Relaxed crystal structures

TcFe2Pd5 (I4/mmm), relaxed in r2SCAN:
{"group": "I4/mmm", "cell": {"a": 5.491, "c": 7.616}, "sites": [["Tc", "2a", 0, 0, 0], ["Pd", "2b", 0, 0, 0.5], ["Fe", "4c", 0, 0.5, 0], ["Pd", "8f", 0.25, 0.25, 0.25]]}
